Relaxed structures from a DFT study of the aqueous equilibrium [Sn(H2O)5]²⁺ + C2H7NO ⇌ [Sn(C2H8NO)(OH)(H2O)2]²⁺ + 2 H2O; ligand, in any protonation state: ethanolamine

They can include metastable forms and fragments. Learned potentials proposed many of the starting structures.

A dissolved species (2 C, 15 H, 1 N, 5 O and 1 Sn atoms, charge +2, singlet), relaxed in B3LYP-D4 in a continuum of water:
24
pbc="F F F"
Sn -0.982 1.093 -1.229
N 1.139 -1.571 0.735
C 1.15 -0.724 1.958
C -0.144 0.046 2.141
O -0.365 1.04 1.135
H 0.374 -2.257 0.764
H 1.019 -0.987 -0.156
H 1.305 -1.377 2.828
H 2.006 -0.039 1.878
H -0.12 0.531 3.129
H -1.009 -0.63 2.111
O 1.027 2.89 -0.229
O -1.662 -0.288 -3.31
O -2.028 -0.93 -0.428
O 0.772 -0.03 -1.432
H -2.591 -0.816 0.357
H 0.809 -0.549 -2.251
H 1.901 2.755 -0.629
H -0.918 -0.491 -3.902
H -2.603 -1.32 -1.109
H 2.015 -2.1 0.65
H 0.869 3.846 -0.278
H -2.303 0.184 -3.866
H 0.338 1.723 1.133

A dissolved species (2 C, 13 H, 1 N, 4 O and 1 Sn atoms, charge +2, singlet), relaxed in B3LYP-D4 in a continuum of water:
21
pbc="F F F"
Sn -0.138 1.444 -0.327
N 0.553 -0.653 0.406
C -0.544 -1.628 0.608
C -1.476 -1.614 -0.585
O -1.929 -0.256 -0.742
H 1.222 -1.015 -0.282
H 1.08 -0.53 1.276
H -1.09 -1.341 1.518
H -0.141 -2.642 0.752
H -0.954 -1.938 -1.499
H -2.334 -2.278 -0.403
O 2.256 1.758 0.327
O 0.933 0.454 -2.375
O -0.568 1.453 2.182
H -2.396 -0.146 -1.587
H 2.375 1.831 1.29
H 2.623 2.582 -0.036
H 1.901 0.389 -2.309
H 0.769 1.002 -3.161
H -1.236 0.809 2.472
H -0.908 2.315 2.475

A dissolved species (2 C, 13 H, 1 N, 4 O and 1 Sn atoms, charge +2, singlet), relaxed in B3LYP-D4 in a continuum of water:
21
pbc="F F F"
Sn 1.808 -0.083 1.214
N -1.479 -0.155 -0.645
C -1.661 1.316 -0.827
C -0.78 2.114 0.118
O 0.607 1.758 0.031
H -0.664 -0.5 -1.175
H -1.25 -0.401 0.356
H -2.712 1.56 -0.618
H -1.448 1.553 -1.878
H -0.905 3.185 -0.101
H -1.069 1.936 1.161
O -0.163 -0.532 1.709
O 1.368 -0.939 -0.999
O 2.097 -2.514 1.569
H -2.304 -0.681 -0.955
H 0.979 2.019 -0.829
H -0.244 -1.341 2.239
H 1.861 -0.467 -1.692
H 1.606 -1.878 -1.103
H 2.942 -2.872 1.247
H 1.409 -3.078 1.177

A dissolved species (2 C, 15 H, 1 N, 5 O and 1 Sn atoms, charge +2, singlet), relaxed in B3LYP-D4 in a continuum of water:
24
pbc="F F F"
Sn 0.213 -0.355 1.681
N -1.094 -1.275 -0.119
C -2.085 -0.509 -0.918
C -1.471 0.327 -2.023
O -0.684 1.408 -1.486
H -0.443 -1.76 -0.747
H -1.592 -2.024 0.374
H -2.781 -1.211 -1.402
H -2.671 0.124 -0.236
H -2.287 0.744 -2.632
H -0.834 -0.299 -2.671
O 2.801 0.185 2.52
O 1.378 0.442 -0.129
O -1.075 1.79 1.212
O 1.48 -2.379 0.978
H -0.515 2.064 -2.18
H 3.472 0.078 1.827
H 2.904 1.102 2.821
H 2.068 1.083 0.111
H 0.75 0.905 -0.753
H -1.028 1.932 0.24
H -0.633 2.555 1.616
H 2.077 -2.215 0.227
H 2.052 -2.714 1.688

A dissolved species with 12 outer waters (2 C, 39 H, 1 N, 17 O and 1 Sn atoms, charge +2, singlet), relaxed in B3LYP-D4 in a continuum of water:
60
pbc="F F F"
Sn -1.479 2.168 -1.116
N 1.448 0.068 0.48
C 1.627 1.002 1.622
C 0.332 1.681 2.036
O -0.182 2.575 1.05
H 0.907 -0.77 0.768
H 0.985 0.54 -0.338
H 2.022 0.427 2.471
H 2.378 1.748 1.331
H 0.526 2.233 2.971
H -0.449 0.936 2.241
O 1.721 4.362 0.475
O -2.147 0.848 -3.068
O -1.745 0.228 -0.018
O 0.431 1.497 -1.676
H -2.297 0.216 0.805
H 0.427 0.959 -2.495
H 2.201 3.836 -0.206
H -1.379 0.346 -3.422
H -1.883 -0.648 -0.48
H 2.367 -0.245 0.131
H 2.298 4.345 1.272
H -2.865 0.178 -2.909
H 0.496 3.285 0.858
O -3.187 0 2.263
H -2.812 0.45 3.037
H -4.123 0.255 2.246
O 3.793 0.113 -1.233
H 3.575 1.069 -1.368
H 4.758 0.045 -1.283
O -2.146 -2.23 -0.961
H -2.327 -2.545 -0.044
H -1.241 -2.57 -1.18
O 0.305 -2.367 1.481
H 0.785 -2.76 2.224
H -0.658 -2.501 1.671
O 0.416 -3.135 -1.193
H 1.073 -2.582 -1.672
H 0.539 -2.927 -0.24
O 2.776 2.659 -1.477
H 2.996 3.121 -2.3
H 1.858 2.272 -1.618
O -2.39 -2.641 1.743
H -2.762 -1.787 2.05
H -2.816 -3.353 2.275
O 2.233 -1.615 -2.667
H 2.839 -0.995 -2.186
H 2.807 -2.164 -3.222
O -3.519 -4.719 3.152
H -3.245 -4.76 4.083
H -4.488 -4.686 3.187
O -3.976 -1.102 -2.632
H -3.4 -1.61 -2.012
H -4.74 -0.824 -2.104
O 0.249 -0.249 -3.937
H 0.602 0.113 -4.763
H 0.982 -0.787 -3.544
O 3.262 4.201 2.785
H 3.497 5.052 3.186
H 2.75 3.742 3.47

A dissolved species with 12 outer waters (2 C, 37 H, 1 N, 16 O and 1 Sn atoms, charge +2, singlet), relaxed in B3LYP-D4 in a continuum of water:
57
pbc="F F F"
Sn -1.352 0.443 0.326
N -0.171 -1.451 0.951
C -0.922 -2.432 1.765
C -2.202 -2.828 1.058
O -2.972 -1.644 0.803
H 0.198 -1.925 0.113
H 0.645 -1.117 1.472
H -1.147 -1.975 2.738
H -0.311 -3.331 1.942
H -1.977 -3.326 0.103
H -2.775 -3.525 1.691
O 0.907 1.235 0.334
O -0.611 -0.228 -2.028
O -1.298 0.638 2.828
H -3.506 -1.783 -0.029
H 1.281 1.543 1.204
H 1.057 1.959 -0.332
H 0.37 -0.366 -1.992
H -0.747 0.611 -2.546
H -2.203 0.342 3.109
H -1.203 1.602 3.046
O 1.329 2.938 -1.714
H 1.59 3.862 -1.584
H 2.071 2.507 -2.212
O -0.59 3.203 3.326
H -0.849 3.822 2.627
H 0.342 2.96 3.124
O -4.13 -2.203 -1.531
H -3.295 -2.375 -2.034
H -4.551 -1.455 -1.981
O -1.663 -2.614 -2.678
H -1.654 -2.777 -3.634
H -1.319 -1.691 -2.562
O 2.058 -0.554 -1.564
H 1.883 -0.046 -0.746
H 2.53 0.083 -2.15
O 5.848 1.897 -2.512
H 6.017 2.739 -2.06
H 6.212 1.223 -1.915
O 3.205 1.476 -3.042
H 3.113 1.464 -4.007
H 4.166 1.638 -2.862
O -3.727 -0.499 3.198
H -3.635 -0.924 2.314
H -4.509 0.07 3.131
O -0.82 2.169 -3.257
H -1.63 2.645 -3.018
H -0.104 2.587 -2.721
O 0.902 -3.156 -1.38
H 1.392 -2.337 -1.594
H 0.065 -3.087 -1.881
O 1.828 1.983 2.746
H 1.703 1.158 3.284
H 2.75 2.257 2.865
O 1 -0.232 4.072
H 0.114 -0.083 3.663
H 1.297 -1.091 3.735
